Relaxed structures from a DFT study of BHF2 adsorbed on Ru(0001)

They can include metastable forms and reference structures, such as a clean host or a free molecule. Learned potentials proposed many of the starting structures, and made any amorphous part.

A slab (BF2HRu64), relaxed in rev-vdW-DF2 with the first 32 atoms held:
68
Lattice="10.8425 0 0 -5.4212 9.3898 0 0 0 22.5" pbc="T T F"
Ru 0 1.565 6
Ru 2.711 1.565 6
Ru 5.421 1.565 6
Ru 8.132 1.565 6
Ru -1.355 3.912 6
Ru 1.355 3.912 6
Ru 4.066 3.912 6
Ru 6.777 3.912 6
Ru -2.711 6.26 6
Ru 0 6.26 6
Ru 2.711 6.26 6
Ru 5.421 6.26 6
Ru -4.066 8.607 6
Ru -1.355 8.607 6
Ru 1.355 8.607 6
Ru 4.066 8.607 6
Ru 1.355 0.783 8.138
Ru 4.066 0.783 8.138
Ru 6.777 0.783 8.138
Ru 9.487 0.783 8.138
Ru 0 3.13 8.138
Ru 2.711 3.13 8.138
Ru 5.421 3.13 8.138
Ru 8.132 3.13 8.138
Ru -1.355 5.477 8.138
Ru 1.355 5.477 8.138
Ru 4.066 5.477 8.138
Ru 6.777 5.477 8.138
Ru -2.711 7.825 8.138
Ru 0 7.825 8.138
Ru 2.711 7.825 8.138
Ru 5.421 7.825 8.138
Ru 0.002 1.565 10.262
Ru 2.722 1.56 10.268
Ru 5.432 1.564 10.268
Ru 8.146 1.555 10.256
Ru -1.344 3.911 10.262
Ru 1.364 3.909 10.274
Ru 4.072 3.907 10.277
Ru 6.783 3.912 10.256
Ru -2.703 6.252 10.263
Ru 0.005 6.258 10.278
Ru 2.719 6.26 10.272
Ru 5.432 6.257 10.278
Ru -4.057 8.605 10.268
Ru -1.349 8.606 10.265
Ru 1.361 8.603 10.281
Ru 4.071 8.609 10.272
Ru 1.357 0.783 12.327
Ru 4.065 0.783 12.328
Ru 6.766 0.761 12.345
Ru 9.518 0.76 12.344
Ru 0.029 3.137 12.327
Ru 2.715 3.123 12.33
Ru 5.394 3.141 12.323
Ru -1.338 5.493 12.33
Ru 1.359 5.479 12.333
Ru 4.074 5.478 12.332
Ru 6.768 5.486 12.329
Ru -2.709 7.821 12.331
Ru -0.006 7.821 12.329
Ru 2.715 7.812 12.333
Ru 5.421 7.836 12.328
Ru 8.141 3.148 12.435
H 7.919 3.486 14.071
B 8.297 2.051 14.283
F 7.2 1.348 14.757
F 9.343 2.012 15.133

A slab (BF2HRu64), relaxed in rev-vdW-DF2 with the first 32 atoms held:
68
Lattice="10.8425 0 0 -5.4212 9.3898 0 0 0 22.5" pbc="T T F"
Ru 0 1.565 6
Ru 2.711 1.565 6
Ru 5.421 1.565 6
Ru 8.132 1.565 6
Ru -1.355 3.912 6
Ru 1.355 3.912 6
Ru 4.066 3.912 6
Ru 6.777 3.912 6
Ru -2.711 6.26 6
Ru 0 6.26 6
Ru 2.711 6.26 6
Ru 5.421 6.26 6
Ru -4.066 8.607 6
Ru -1.355 8.607 6
Ru 1.355 8.607 6
Ru 4.066 8.607 6
Ru 1.355 0.783 8.138
Ru 4.066 0.783 8.138
Ru 6.777 0.783 8.138
Ru 9.487 0.783 8.138
Ru 0 3.13 8.138
Ru 2.711 3.13 8.138
Ru 5.421 3.13 8.138
Ru 8.132 3.13 8.138
Ru -1.355 5.477 8.138
Ru 1.355 5.477 8.138
Ru 4.066 5.477 8.138
Ru 6.777 5.477 8.138
Ru -2.711 7.825 8.138
Ru 0 7.825 8.138
Ru 2.711 7.825 8.138
Ru 5.421 7.825 8.138
Ru 0.009 1.559 10.267
Ru 2.723 1.563 10.267
Ru 5.43 1.559 10.257
Ru 8.136 1.563 10.264
Ru -1.348 3.905 10.278
Ru 1.36 3.907 10.282
Ru 4.07 3.917 10.255
Ru 6.787 3.913 10.262
Ru -2.702 6.257 10.275
Ru 0.011 6.255 10.272
Ru 2.721 6.253 10.273
Ru 5.43 6.25 10.261
Ru -4.058 8.607 10.267
Ru -1.349 8.604 10.275
Ru 1.364 8.607 10.277
Ru 4.076 8.604 10.268
Ru 4.064 0.744 12.325
Ru 1.358 0.776 12.329
Ru 6.784 0.765 12.329
Ru 9.488 0.782 12.33
Ru -0.002 3.121 12.329
Ru 2.69 3.128 12.343
Ru 8.155 3.132 12.328
Ru -1.349 5.474 12.333
Ru 1.352 5.48 12.332
Ru 4.065 5.51 12.343
Ru 6.801 5.495 12.328
Ru -2.71 7.828 12.329
Ru 0.007 7.826 12.333
Ru 2.722 7.815 12.327
Ru 5.425 7.822 12.328
Ru 5.446 3.124 12.436
H 5.661 2.768 14.066
B 4.565 3.783 14.285
F 3.424 3.164 14.767
F 5.036 4.727 15.127

A slab (BF2HRu64), relaxed in rev-vdW-DF2 with the first 32 atoms held:
68
Lattice="10.8425 0 0 -5.4212 9.3898 0 0 0 22.5" pbc="T T F"
Ru 0 1.565 6
Ru 2.711 1.565 6
Ru 5.421 1.565 6
Ru 8.132 1.565 6
Ru -1.355 3.912 6
Ru 1.355 3.912 6
Ru 4.066 3.912 6
Ru 6.777 3.912 6
Ru -2.711 6.26 6
Ru 0 6.26 6
Ru 2.711 6.26 6
Ru 5.421 6.26 6
Ru -4.066 8.607 6
Ru -1.355 8.607 6
Ru 1.355 8.607 6
Ru 4.066 8.607 6
Ru 1.355 0.783 8.138
Ru 4.066 0.783 8.138
Ru 6.777 0.783 8.138
Ru 9.487 0.783 8.138
Ru 0 3.13 8.138
Ru 2.711 3.13 8.138
Ru 5.421 3.13 8.138
Ru 8.132 3.13 8.138
Ru -1.355 5.477 8.138
Ru 1.355 5.477 8.138
Ru 4.066 5.477 8.138
Ru 6.777 5.477 8.138
Ru -2.711 7.825 8.138
Ru 0 7.825 8.138
Ru 2.711 7.825 8.138
Ru 5.421 7.825 8.138
Ru 0.007 1.559 10.275
Ru 2.721 1.562 10.278
Ru 5.431 1.56 10.267
Ru 8.136 1.559 10.268
Ru -1.342 3.91 10.261
Ru 1.36 3.904 10.262
Ru 4.07 3.91 10.264
Ru 6.785 3.906 10.267
Ru -2.699 6.255 10.273
Ru -0.003 6.254 10.255
Ru 2.72 6.256 10.258
Ru 5.426 6.253 10.277
Ru -4.056 8.601 10.272
Ru -1.348 8.606 10.283
Ru 1.363 8.598 10.267
Ru 4.072 8.603 10.275
Ru 1.361 0.779 12.333
Ru 4.072 0.788 12.329
Ru 6.784 0.784 12.328
Ru 9.485 0.78 12.329
Ru -0.002 3.099 12.328
Ru 2.72 3.11 12.328
Ru 5.423 3.13 12.33
Ru 8.136 3.129 12.327
Ru -1.386 5.462 12.345
Ru 4.084 5.48 12.329
Ru 6.79 5.473 12.327
Ru -2.715 7.827 12.332
Ru -0.008 7.846 12.344
Ru 2.744 7.846 12.324
Ru 5.424 7.817 12.333
Ru 1.374 5.459 12.434
H 1.768 5.454 14.072
B 0.352 5.903 14.277
F 0.336 7.199 14.763
F -0.254 5.032 15.111
